Relaxed structures from a DFT study of the reaction O-H* + Ti(OiPr)4 → O-Ti(OiPr)3* + iPrOH (first ligand exchange) on hydroxylated bixbyite In2O3(111), with 3.4 bridging OH per nm²

They can include metastable forms and reference structures, such as a clean host or a free molecule. Learned potentials proposed many of the starting structures, and made any amorphous part.

A slab (C12H40In48O82Ti), relaxed in r2SCAN+rVV10 with the first 49 atoms held:
183
Lattice="14.3236 0 0 -7.1618 12.4046 0 0 0 30" pbc="T T F"
H 4.276 0.312 6.001
H 11.913 3.546 6
H 5.291 8.563 6
H 0.086 6.326 6.257
H -1.729 9.163 6.256
H 1.632 9.319 6.257
O 4.125 0.157 6.938
O 12.12 3.493 6.937
O 5.232 8.755 6.94
O -0.043 6.332 7.211
O 1.694 9.202 7.21
O -1.659 9.272 7.21
O 3.449 5.996 7.622
O -3.697 6.417 7.621
O 0.241 12.394 7.621
O 8.838 3.029 7.812
O 5.363 3.233 7.812
O 7.277 6.14 7.812
O 10.528 0.131 7.859
O 2.008 3.218 7.858
O 8.942 9.053 7.859
In -1.904 5.331 8.169
In 3.492 8.091 8.17
In -1.595 11.385 8.169
In 3.666 1.933 8.328
In 7.031 1.986 8.265
In 10.812 2.209 8.328
In 9.084 5.096 8.264
In 5.364 5.319 8.264
In 7 8.26 8.328
In -0.003 8.269 8.389
In 1.7 5.216 8.525
In -3.497 8.32 8.525
In 1.79 11.269 8.525
In 0.347 2.245 8.673
In -5.394 10.978 8.673
In 5.04 11.583 8.672
O 1.87 0.644 8.817
O 12.826 1.298 8.816
O 6.782 10.46 8.818
O -0.257 4.351 9.133
O 3.517 10.007 9.134
O -3.268 10.448 9.133
O 5.279 0.783 9.196
O 11.002 4.181 9.196
O 5.197 7.437 9.195
O -1.653 7.294 9.305
O 1.667 7.327 9.305
O -0.021 10.185 9.306
O 7.315 2.256 10.321
O 5.445 4.953 10.329
O 8.72 5.212 10.324
O 10.55 1.842 10.522
O 3.475 2.343 10.519
O 7.445 8.219 10.528
O 1.953 4.895 10.695
O -3.909 8.277 10.684
O 1.959 11.64 10.696
O 0.289 2.019 10.848
O -5.561 11.142 10.842
O 5.241 11.634 10.856
In 2.055 0.873 11.168
In 5.411 1.287 11.202
In 12.531 1.338 11.172
In 10.504 4.045 11.206
In 5.573 7.069 11.203
In 6.882 10.19 11.154
In 0.004 4.139 11.311
In -3.583 10.335 11.303
In 3.548 10.314 11.332
In 7.164 4.132 11.36
In 8.756 1.201 11.458
In 3.821 4.21 11.457
In 1.8 6.939 11.462
In 8.912 6.986 11.454
In -2.051 7.393 11.456
In 0.257 10.498 11.463
O -0.28 6.25 11.781
O 1.88 9.021 11.814
O -1.621 9.534 11.753
O -1.93 3.38 11.945
O -3.269 12.388 11.948
O 5.186 9.031 11.96
O 6.875 0.079 12.121
O 10.851 5.926 12.126
O 3.788 6.436 12.171
O 5.594 3.05 12.366
O 8.887 3.337 12.378
O 7.008 6.031 12.362
O 12.637 0.922 13.313
O 1.649 0.979 13.315
O 7.198 10.501 13.286
O 9.146 0.853 13.452
O 0.267 3.936 13.487
O 3.315 4.035 13.453
O 9.043 7.477 13.459
O -3.885 10.204 13.477
O 3.566 10.568 13.549
O 0.311 10.264 13.724
O 1.547 6.978 13.779
O -1.848 7.626 13.783
In -1.783 9.7 13.937
In -0.312 6.027 13.954
In -1.698 3.052 14.105
In 2.009 9.091 14.062
In 5.384 9.454 14.082
In -3.677 12.346 14.113
In -0.002 0.003 14.213
In 7.328 0.015 14.326
In 3.492 5.997 14.313
In -3.651 6.342 14.32
In 5.231 3.144 14.439
In 7.301 6.27 14.421
In 8.759 9.299 14.435
In 10.819 0.155 14.482
In 1.882 2.915 14.472
In 8.974 2.943 14.451
O -1.983 5.063 14.774
O -1.802 11.62 14.788
O 7.051 2.128 14.868
O 8.969 5.046 14.896
O 5.467 5.228 14.861
O 10.902 2.268 15.036
O 3.859 8.102 15.04
O 6.906 8.298 14.954
O 3.668 1.836 15.055
O 0.022 1.935 15.409
O -5.506 11.396 15.398
O 5.469 11.43 15.357
O 2.167 4.802 15.648
O -4.12 8.128 15.69
O 1.916 12.065 15.719
H -0.557 7.586 15.953
O 1.739 9.012 16.199
H -0.068 9.97 16.227
H 5.363 11.203 16.29
H 2.019 11.296 16.295
H -0.128 1.928 16.361
H -5.442 11.506 16.353
H 2.102 4.994 16.588
H -4.179 8.027 16.644
C 0.49 9.254 16.849
C -0.31 7.963 16.95
H 7.141 7.657 17.041
Ti 3.592 8.419 16.96
H 5.947 5.434 17.132
H 11.639 0.363 17.514
H 0.266 7.207 17.484
O 5.212 7.901 17.547
H -1.261 8.13 17.462
O 3.771 10.199 17.491
C 6.482 7.386 17.877
C 6.435 5.87 18.006
O 2.669 7.223 18.023
H 3.588 4.732 18.097
H 7.449 5.469 18.07
C 0.67 9.892 18.218
H 1.226 10.827 18.153
H 5.587 10.648 18.336
C 4.512 10.828 18.519
C 4.235 12.326 18.483
H -0.311 10.11 18.648
H 10.338 0.11 18.666
H 1.907 4.733 18.694
C 2.939 5.015 18.927
H 5.891 5.571 18.906
H 1.202 9.215 18.886
H 7.062 9.126 19.037
C 7.007 8.041 19.146
H 11.981 0.436 19.249
C 3.021 6.51 19.193
H 8.007 7.664 19.37
H 4.058 6.761 19.458
H 3.248 4.447 19.808
H 4.329 9.16 19.875
C 4.163 10.237 19.876
H 6.36 7.812 19.996
H 1.065 6.716 20.078
H 3.114 10.433 20.106
C 2.106 6.922 20.336
H 2.204 7.987 20.549
H 4.78 10.679 20.662
H 2.354 6.368 21.244

A slab (C12H40In48O82Ti), relaxed in r2SCAN+rVV10 with the first 49 atoms held:
183
Lattice="14.3236 0 0 -7.1618 12.4046 0 0 0 30" pbc="T T F"
H 4.276 0.312 6.001
H 11.913 3.546 6
H 5.291 8.563 6
H 0.086 6.326 6.257
H -1.729 9.163 6.256
H 1.632 9.319 6.257
O 4.125 0.157 6.938
O 12.12 3.493 6.937
O 5.232 8.755 6.94
O -0.043 6.332 7.211
O 1.694 9.202 7.21
O -1.659 9.272 7.21
O 3.449 5.996 7.622
O -3.697 6.417 7.621
O 0.241 12.394 7.621
O 8.838 3.029 7.812
O 5.363 3.233 7.812
O 7.277 6.14 7.812
O 10.528 0.131 7.859
O 2.008 3.218 7.858
O 8.942 9.053 7.859
In -1.904 5.331 8.169
In 3.492 8.091 8.17
In -1.595 11.385 8.169
In 3.666 1.933 8.328
In 7.031 1.986 8.265
In 10.812 2.209 8.328
In 9.084 5.096 8.264
In 5.364 5.319 8.264
In 7 8.26 8.328
In -0.003 8.269 8.389
In 1.7 5.216 8.525
In -3.497 8.32 8.525
In 1.79 11.269 8.525
In 0.347 2.245 8.673
In -5.394 10.978 8.673
In 5.04 11.583 8.672
O 1.87 0.644 8.817
O 12.826 1.298 8.816
O 6.782 10.46 8.818
O -0.257 4.351 9.133
O 3.517 10.007 9.134
O -3.268 10.448 9.133
O 5.279 0.783 9.196
O 11.002 4.181 9.196
O 5.197 7.437 9.195
O -1.653 7.294 9.305
O 1.667 7.327 9.305
O -0.021 10.185 9.306
O 7.317 2.255 10.322
O 5.446 4.952 10.328
O 8.721 5.212 10.325
O 10.551 1.843 10.524
O 3.475 2.342 10.52
O 7.445 8.22 10.527
O 1.95 4.892 10.696
O -3.911 8.278 10.684
O 1.96 11.64 10.695
O 0.29 2.021 10.85
O -5.561 11.143 10.841
O 5.243 11.635 10.855
In 2.054 0.873 11.171
In 5.412 1.285 11.202
In 12.532 1.339 11.174
In 10.504 4.047 11.206
In 5.573 7.07 11.201
In 6.883 10.191 11.156
In 0.003 4.14 11.316
In -3.586 10.335 11.304
In 3.55 10.314 11.328
In 7.164 4.132 11.359
In 8.757 1.2 11.461
In 3.822 4.209 11.456
In 1.798 6.93 11.463
In 8.909 6.988 11.455
In -2.054 7.395 11.454
In 0.26 10.497 11.46
O -0.286 6.252 11.782
O 1.883 9.011 11.803
O -1.621 9.531 11.752
O -1.93 3.384 11.947
O -3.269 12.386 11.949
O 5.189 9.032 11.961
O 6.878 0.078 12.12
O 10.846 5.931 12.128
O 3.788 6.433 12.167
O 5.593 3.049 12.365
O 8.888 3.336 12.378
O 7.007 6.032 12.36
O 12.641 0.931 13.312
O 1.647 0.977 13.318
O 7.203 10.5 13.287
O 9.148 0.855 13.459
O 0.266 3.944 13.501
O 3.312 4.04 13.452
O 9.031 7.482 13.462
O -3.886 10.201 13.482
O 3.558 10.573 13.534
O 0.327 10.26 13.712
O 1.543 6.958 13.789
O -1.852 7.629 13.796
In -1.78 9.704 13.932
In -0.336 6.036 13.955
In 2.026 9.078 14.038
In -1.701 3.05 14.108
In 5.384 9.46 14.082
In -3.677 12.344 14.113
In 14.316 0.001 14.22
In 7.331 0.012 14.324
In 3.513 5.996 14.311
In -3.662 6.343 14.321
In 5.236 3.141 14.439
In 7.297 6.278 14.418
In 8.755 9.3 14.449
In 10.818 0.15 14.486
In 1.885 2.914 14.471
In 8.974 2.946 14.451
O -2.001 5.058 14.772
O -1.796 11.62 14.782
O 7.054 2.126 14.872
O 8.964 5.049 14.897
O 5.476 5.22 14.858
O 10.898 2.262 15.041
O 3.836 8.109 15.004
O 6.9 8.307 14.985
O 3.673 1.834 15.052
O 5.446 11.435 15.339
O 0.028 1.931 15.413
O -5.509 11.396 15.404
O 2.208 4.776 15.698
O -4.118 8.125 15.701
O 1.901 12.031 15.733
H -0.25 9.217 15.809
O 1.722 9 16.212
H 5.276 11.106 16.241
H 1.926 11.189 16.208
H 0.553 6.733 16.261
H -0.119 1.916 16.365
H -5.448 11.506 16.359
H -4.239 7.989 16.645
C 0.367 8.857 16.648
H 2.269 4.81 16.657
H -1.091 7.254 16.739
H 6.791 6.812 16.802
C -0.022 7.403 16.91
Ti 3.563 8.382 16.971
O 4.944 7.326 17.429
O 4.239 10.05 17.401
H 5.572 4.773 17.518
H 0.274 10.792 17.62
C 6.209 6.809 17.735
C 0.042 9.746 17.833
H 0.217 7.111 17.932
H 12.494 0.047 17.992
H -1.027 9.68 18.055
C 6.108 5.384 18.245
H 6.503 11.129 18.226
H 6.974 8.745 18.275
H 7.107 4.961 18.377
H 3.25 5.228 18.398
O 2.549 7.805 18.397
H 2.869 12.054 18.478
C 5.604 11.603 18.628
C 6.918 7.743 18.704
H 0.602 9.418 18.709
C 4.451 10.613 18.698
H 1.559 5.398 18.944
H 7.931 7.386 18.902
H 5.586 5.351 19.205
C 2.606 5.549 19.219
H 2.373 10.539 19.248
C 3.174 11.274 19.18
H 4.727 9.798 19.382
C 2.86 7.017 19.525
H 5.834 11.988 19.623
H 6.377 7.793 19.653
H 3.927 7.141 19.765
H 2.83 4.921 20.084
H 3.32 11.722 20.165
H 0.964 7.376 20.492
C 2.029 7.505 20.702
H 2.216 8.563 20.889
H 2.274 6.944 21.606

A slab (C12H40In48O82Ti), relaxed in r2SCAN+rVV10 with the first 49 atoms held:
183
Lattice="14.3236 0 0 -7.1618 12.4046 0 0 0 30" pbc="T T F"
H 4.276 0.312 6.001
H 11.913 3.546 6
H 5.291 8.563 6
H 0.086 6.326 6.257
H -1.729 9.163 6.256
H 1.632 9.319 6.257
O 4.125 0.157 6.938
O 12.12 3.493 6.937
O 5.232 8.755 6.94
O -0.043 6.332 7.211
O 1.694 9.202 7.21
O -1.659 9.272 7.21
O 3.449 5.996 7.622
O -3.697 6.417 7.621
O 0.241 12.394 7.621
O 8.838 3.029 7.812
O 5.363 3.233 7.812
O 7.277 6.14 7.812
O 10.528 0.131 7.859
O 2.008 3.218 7.858
O 8.942 9.053 7.859
In -1.904 5.331 8.169
In 3.492 8.091 8.17
In -1.595 11.385 8.169
In 3.666 1.933 8.328
In 7.031 1.986 8.265
In 10.812 2.209 8.328
In 9.084 5.096 8.264
In 5.364 5.319 8.264
In 7 8.26 8.328
In -0.003 8.269 8.389
In 1.7 5.216 8.525
In -3.497 8.32 8.525
In 1.79 11.269 8.525
In 0.347 2.245 8.673
In -5.394 10.978 8.673
In 5.04 11.583 8.672
O 1.87 0.644 8.817
O 12.826 1.298 8.816
O 6.782 10.46 8.818
O -0.257 4.351 9.133
O 3.517 10.007 9.134
O -3.268 10.448 9.133
O 5.279 0.783 9.196
O 11.002 4.181 9.196
O 5.197 7.437 9.195
O -1.653 7.294 9.305
O 1.667 7.327 9.305
O -0.021 10.185 9.306
O 7.333 2.211 10.342
O 5.465 4.932 10.312
O 8.72 5.19 10.331
O 10.545 1.831 10.539
O 3.465 2.342 10.501
O 7.464 8.205 10.509
O 1.915 4.894 10.682
O -3.87 8.294 10.707
O 1.959 11.649 10.7
O 0.286 2.022 10.842
O -5.545 11.122 10.843
O 5.246 11.645 10.845
In 2.045 0.862 11.137
In 6.891 10.186 11.137
In 5.404 1.281 11.195
In 12.538 1.338 11.162
In 10.51 4.042 11.202
In 5.569 7.062 11.197
In -0.007 4.145 11.314
In 3.551 10.323 11.345
In 7.163 4.109 11.364
In 3.8 4.224 11.405
In 8.915 6.981 11.436
In -3.544 10.322 11.364
In 0.241 10.51 11.395
In 8.78 1.187 11.533
In 1.758 6.96 11.475
In -2.039 7.426 11.496
O -0.301 6.258 11.788
O -1.932 3.376 11.942
O 5.201 9.044 11.889
O 1.784 9.085 11.909
O -1.537 9.555 11.932
O -3.285 12.386 11.914
O 6.882 0.035 12.132
O 10.847 5.93 12.11
O 3.743 6.414 12.05
O 5.57 3.038 12.336
O 8.908 3.291 12.382
O 6.981 6.007 12.368
O 12.637 0.932 13.307
O 1.622 0.988 13.282
O 7.202 10.483 13.276
O 3.302 4.067 13.411
O 9 7.464 13.429
O 0.257 3.95 13.49
O -3.877 10.157 13.519
O 3.624 10.637 13.507
O 9.076 0.789 13.603
O 1.497 6.962 13.8
O -1.874 7.618 13.823
In -0.354 6.031 13.977
In -1.7 3.038 14.103
In 2.143 9.048 14.122
In 5.421 9.414 14.052
In -3.763 12.344 14.066
In -1.724 9.659 14.236
In 7.157 12.399 14.201
In 7.15 0.168 14.306
In 3.503 6.029 14.25
In 10.635 6.331 14.289
In 5.175 3.216 14.399
In 7.268 6.292 14.436
In 8.759 9.278 14.441
In 10.873 0.129 14.485
In 1.875 2.943 14.456
In 8.986 2.982 14.463
O 3.941 8.05 14.548
O 0.485 10.338 14.498
O -1.895 11.689 14.617
O -2.033 5.028 14.739
O 7.023 2.278 14.784
O 8.952 5.062 14.901
O 5.452 5.251 14.882
O 3.647 1.857 15.023
O 10.889 2.244 15.05
O 6.944 8.306 15.052
O 0.019 1.943 15.393
O -5.501 11.422 15.389
O 5.538 11.447 15.379
O 2.187 4.781 15.684
O -4.17 8.054 15.705
O 2.512 11.687 16.127
H -0.122 1.946 16.346
H 5.545 11.333 16.335
H -5.417 11.559 16.339
H 5.55 1.129 16.355
H -1.977 7.024 16.351
H -0.193 7.034 16.448
O 1.866 8.927 16.381
O 0.021 12.317 16.533
H 9.43 0.059 16.646
H 2.431 4.722 16.613
H 3.241 7.444 16.56
H 9.825 7.771 16.564
O -0.919 9.533 16.575
Ti 0.766 10.508 16.623
H 4.41 9.558 16.806
C -1.125 7.168 17.01
C 6.137 0.678 17.157
C 2.798 8.206 17.203
H -2.415 11.459 17.307
H 7.46 2.363 17.389
C -1.15 8.561 17.606
H -3.243 9.043 17.632
C 3.927 9.104 17.67
H -1.159 6.402 17.788
C 6.742 1.799 17.985
H 1.351 6.809 17.995
C -1.978 12.219 17.953
H 4.673 8.517 18.21
H 5.954 2.488 18.302
H -0.326 8.642 18.32
C -2.447 8.848 18.35
H 3.546 9.895 18.316
H 4.387 0.442 18.36
C 2.108 7.503 18.359
O 1.025 10.62 18.41
H 9.341 0.621 18.721
H -1.474 11.72 18.783
H 7.235 1.418 18.881
H 2.853 6.932 18.919
H -2.726 7.988 18.964
H 1.644 8.214 19.039
H -2.345 9.714 19.002
H 3.305 11.78 19.29
C 2.369 12.296 19.51
C 1.221 11.303 19.625
H 0.299 11.862 19.841
H 9.647 0.436 20.449
H 2.383 9.765 20.605
H 0.63 9.588 20.8
C 1.448 10.308 20.753
H 1.502 10.832 21.71

A slab (C12H40In48O82Ti), relaxed in r2SCAN+rVV10 with the first 49 atoms held:
183
Lattice="14.3236 0 0 -7.1618 12.4046 0 0 0 30" pbc="T T F"
H 4.276 0.312 6.001
H 11.913 3.546 6
H 5.291 8.563 6
H 0.086 6.326 6.257
H -1.729 9.163 6.256
H 1.632 9.319 6.257
O 4.125 0.157 6.938
O 12.12 3.493 6.937
O 5.232 8.755 6.94
O -0.043 6.332 7.211
O 1.694 9.202 7.21
O -1.659 9.272 7.21
O 3.449 5.996 7.622
O -3.696 6.416 7.621
O 0.241 12.394 7.621
O 8.838 3.029 7.812
O 5.363 3.233 7.812
O 7.277 6.14 7.812
O 10.528 0.13 7.859
O 2.008 3.218 7.858
O 8.942 9.052 7.859
In -1.904 5.331 8.169
In 3.492 8.091 8.17
In -1.595 11.385 8.169
In 3.666 1.933 8.328
In 7.031 1.986 8.265
In 10.812 2.209 8.328
In 9.084 5.096 8.264
In 5.364 5.319 8.264
In 7 8.26 8.328
In -0.003 8.269 8.389
In 1.7 5.216 8.525
In -3.497 8.32 8.525
In 1.79 11.269 8.525
In 0.347 2.245 8.673
In -5.394 10.978 8.673
In 5.04 11.583 8.672
O 1.87 0.644 8.817
O 12.826 1.298 8.816
O 6.782 10.46 8.818
O -0.257 4.351 9.133
O 3.517 10.007 9.134
O -3.268 10.448 9.133
O 5.279 0.783 9.196
O 11.002 4.181 9.196
O 5.198 7.437 9.195
O -1.653 7.294 9.305
O 1.667 7.327 9.305
O -0.021 10.185 9.306
O 7.289 2.266 10.334
O 5.445 4.954 10.349
O 8.707 5.221 10.339
O 10.541 1.84 10.511
O 3.487 2.361 10.545
O 7.45 8.198 10.536
O 1.955 4.88 10.696
O -3.902 8.27 10.694
O 1.949 11.649 10.681
O 0.286 2.022 10.834
O -5.556 11.132 10.835
O 5.263 11.652 10.837
In 2.054 0.872 11.148
In 6.887 10.182 11.143
In 5.407 1.306 11.209
In 12.529 1.349 11.155
In 10.492 4.05 11.2
In 5.561 7.062 11.222
In -0.006 4.142 11.296
In -3.575 10.326 11.296
In 3.572 10.347 11.297
In 8.748 1.202 11.447
In 7.15 4.149 11.399
In 0.257 10.492 11.447
In 3.82 4.23 11.525
In 1.8 6.927 11.455
In 8.906 6.987 11.49
In -2.036 7.386 11.457
O -0.267 6.252 11.789
O 1.887 9.029 11.757
O -1.604 9.523 11.778
O -1.949 3.386 11.936
O 5.191 9.043 11.914
O -3.265 12.38 11.922
O 6.866 0.053 12.12
O 10.856 5.93 12.123
O 3.76 6.416 12.171
O 5.591 3.052 12.428
O 8.883 3.314 12.358
O 6.978 6.034 12.456
O 12.633 0.938 13.291
O 1.621 0.965 13.27
O 7.191 10.495 13.274
O 9.139 0.835 13.445
O 0.263 3.914 13.431
O 9.055 7.48 13.501
O -3.882 10.198 13.46
O 3.616 10.689 13.455
O 3.367 4.101 13.565
O 1.491 7.017 13.846
O -1.822 7.599 13.804
O 0.362 10.214 13.791
In 2.115 9.129 13.921
In -0.293 5.988 13.986
In -1.778 9.666 13.962
In -1.694 3.041 14.094
In 5.383 9.435 14.063
In -3.689 12.31 14.068
In 7.145 12.402 14.182
In -3.611 6.333 14.302
In 0.17 12.394 14.302
In 10.84 0.174 14.45
In 1.865 2.899 14.429
In 8.981 2.93 14.423
In 3.421 6.082 14.418
In 8.76 9.319 14.45
In 5.215 3.112 14.522
In 7.357 6.313 14.537
O 3.805 8.188 14.683
O -1.966 5.035 14.792
O 9.048 5.02 14.83
O -1.791 11.595 14.78
O 7.079 2.084 14.871
O 3.617 1.768 14.992
O 5.456 5.262 15.029
O 6.928 8.357 15.031
O 10.899 2.252 15.05
O -0.004 1.916 15.376
O -5.511 11.407 15.386
O 5.465 11.454 15.384
O 1.817 4.728 15.629
O -4.02 8.213 15.653
O 1.943 11.869 15.692
H -0.141 1.946 16.329
H 5.543 11.319 16.334
H -5.425 11.537 16.336
H 2.108 4.727 16.546
H -3.908 8.258 16.606
H 1.882 12.101 16.623
H 5.24 1.381 16.743
H 2.893 8.049 16.673
O 5.198 3.405 16.799
O 7.135 5.984 16.844
O 3.86 6.288 16.855
H 9.065 6.566 16.883
Ti 5.42 5.261 17.098
C 5.286 2.16 17.51
H 7.424 2.156 17.499
H 1.259 6.466 17.548
C 3.206 7.392 17.49
C 8.289 6.327 17.616
H 9.038 4.326 17.724
H 5.045 8.467 17.738
H 3.169 2.102 17.822
H 7.71 8.382 17.754
C 6.617 2.046 18.226
C 1.974 6.916 18.239
C 4.18 8.183 18.344
C 4.081 1.993 18.413
C 8.774 5.132 18.411
C 8.003 7.575 18.43
H 6.703 1.065 18.699
H 1.484 7.759 18.732
H 3.7 9.091 18.716
H 4.086 0.997 18.864
O 5.426 5.193 18.914
H 6.726 2.812 18.995
H 9.664 5.395 18.988
H 2.236 6.179 18.998
H 8.89 7.881 18.992
H 8.005 4.774 19.094
H 7.189 7.404 19.134
H 4.08 2.732 19.213
H 4.53 7.598 19.195
H 3.218 4.426 20.133
C 5.329 4.905 20.29
H 5.671 3.87 20.434
C 3.888 5.006 20.768
H 7.266 5.743 20.825
H 3.557 6.046 20.762
H 5.906 6.861 21.008
C 6.221 5.821 21.118
H 3.808 4.629 21.79
H 6.139 5.552 22.173

A slab (C9H32In48O81Ti), relaxed in r2SCAN+rVV10 with the first 49 atoms held:
171
Lattice="14.3236 0 0 -7.1618 12.4046 0 0 0 30" pbc="T T F"
H 4.276 0.312 6.001
H 11.913 3.546 6
H 5.291 8.563 6
H 0.086 6.326 6.257
H -1.729 9.163 6.256
H 1.632 9.319 6.257
O 4.125 0.157 6.938
O 12.12 3.493 6.937
O 5.232 8.755 6.94
O -0.043 6.332 7.211
O 1.694 9.202 7.21
O -1.659 9.272 7.21
O 3.449 5.996 7.622
O -3.697 6.417 7.621
O 0.241 12.394 7.621
O 8.838 3.029 7.812
O 5.363 3.233 7.812
O 7.277 6.14 7.812
O 10.528 0.131 7.859
O 2.008 3.218 7.858
O 8.942 9.053 7.859
In -1.904 5.331 8.169
In 3.492 8.091 8.17
In -1.595 11.385 8.169
In 3.666 1.933 8.328
In 7.031 1.986 8.265
In 10.812 2.209 8.328
In 9.084 5.096 8.264
In 5.364 5.319 8.264
In 7 8.26 8.328
In -0.003 8.269 8.389
In 1.7 5.216 8.525
In -3.497 8.32 8.525
In 1.79 11.269 8.525
In 0.347 2.245 8.673
In -5.394 10.978 8.673
In 5.04 11.583 8.672
O 1.87 0.644 8.817
O 12.826 1.298 8.816
O 6.782 10.46 8.818
O -0.257 4.351 9.133
O 3.517 10.007 9.134
O -3.268 10.448 9.133
O 5.279 0.783 9.196
O 11.002 4.181 9.196
O 5.197 7.437 9.195
O -1.653 7.294 9.305
O 1.667 7.327 9.305
O -0.021 10.185 9.306
O 7.276 2.259 10.345
O 5.416 4.935 10.346
O 8.712 5.203 10.325
O 10.539 1.845 10.518
O 7.461 8.22 10.51
O 3.477 2.356 10.56
O 1.947 4.873 10.72
O -3.902 8.276 10.681
O 1.954 11.64 10.687
O 0.286 2.027 10.842
O -5.555 11.131 10.839
O 5.259 11.64 10.835
In 2.051 0.86 11.146
In 5.395 1.302 11.224
In 12.525 1.342 11.168
In 10.494 4.047 11.206
In 5.596 7.073 11.182
In 6.886 10.184 11.159
In -0.013 4.14 11.312
In -3.573 10.325 11.304
In 3.576 10.331 11.31
In 7.134 4.14 11.383
In 1.779 6.928 11.436
In -2.056 7.395 11.45
In 8.746 1.2 11.454
In 8.914 6.987 11.453
In 0.268 10.493 11.454
In 3.802 4.209 11.567
O -0.273 6.271 11.78
O 1.894 9.006 11.788
O -1.594 9.523 11.762
O 5.196 9.024 11.946
O -3.272 12.37 11.941
O -1.938 3.388 11.955
O 6.862 0.057 12.122
O 10.848 5.932 12.125
O 3.773 6.434 12.086
O 5.528 3.079 12.447
O 8.871 3.331 12.369
O 7.023 6.054 12.354
O 12.611 0.912 13.276
O 1.627 0.973 13.263
O 7.19 10.486 13.282
O 9.135 0.827 13.44
O 0.266 3.981 13.489
O 9.043 7.514 13.454
O -3.853 10.154 13.472
O 3.605 10.665 13.464
O 3.262 4.188 13.688
O -1.847 7.619 13.796
O 0.375 10.206 13.78
In -0.347 6.047 13.946
O 1.536 6.955 13.916
In -1.746 9.677 13.946
In 2.114 9.117 13.968
In -1.713 3.043 14.131
In 5.394 9.462 14.105
In -3.688 12.266 14.097
In 3.67 6.212 14.203
In 7.135 12.39 14.207
In 7.333 0.011 14.317
In -3.658 6.349 14.326
In 10.834 0.173 14.448
In 1.811 2.825 14.368
In 8.975 2.958 14.441
In 7.353 6.351 14.424
In 8.771 9.324 14.491
In 5.285 3.212 14.579
O -2 5.059 14.768
O 5.532 5.353 14.789
O 3.815 8.215 14.796
O -1.769 11.589 14.767
O 7.098 2.114 14.871
O 8.977 5.06 14.881
O 3.713 1.756 14.96
O 10.868 2.261 15.037
O 6.936 8.34 15.049
O -0.204 1.87 15.308
O -5.506 11.43 15.322
O 5.441 11.42 15.38
O -4.096 8.099 15.697
O 1.931 11.858 15.671
H 0.1 2.1 16.199
H -5.186 11.787 16.195
H 5.546 11.329 16.333
O 1.906 3.087 16.47
H -4.223 7.945 16.637
H 1.875 12.015 16.618
O 4.954 3.172 16.767
H 6.625 4.32 16.937
Ti 3.301 2.194 17.058
O 2.958 0.308 17.221
H 4.709 5.795 17.267
H -3.968 10.035 17.333
H -1.859 11.476 17.26
C 5.813 3.978 17.59
C 5.065 5.194 18.105
C -4.284 10.542 18.249
C -2.167 11.894 18.222
H 5.413 0.495 18.305
H 6.95 2.285 18.268
H -5.376 10.583 18.272
C -3.685 11.937 18.3
C 6.413 3.133 18.697
H 4.217 4.884 18.717
H 5.726 5.817 18.713
H 0.614 1.852 18.822
O 3.162 2.529 18.849
H -1.751 11.291 19.034
H -3.947 9.95 19.103
H 3.18 0.021 19.238
H 1.791 4.005 19.177
H 7.121 3.727 19.28
H 5.632 2.765 19.365
C 2.16 3.094 19.67
C 0.999 2.119 19.808
H 1.329 1.207 20.31
H 0.188 2.562 20.39
H 3.592 4.148 20.901
C 2.76 3.452 21.019
H 3.135 2.551 21.511
H 2.011 3.915 21.664
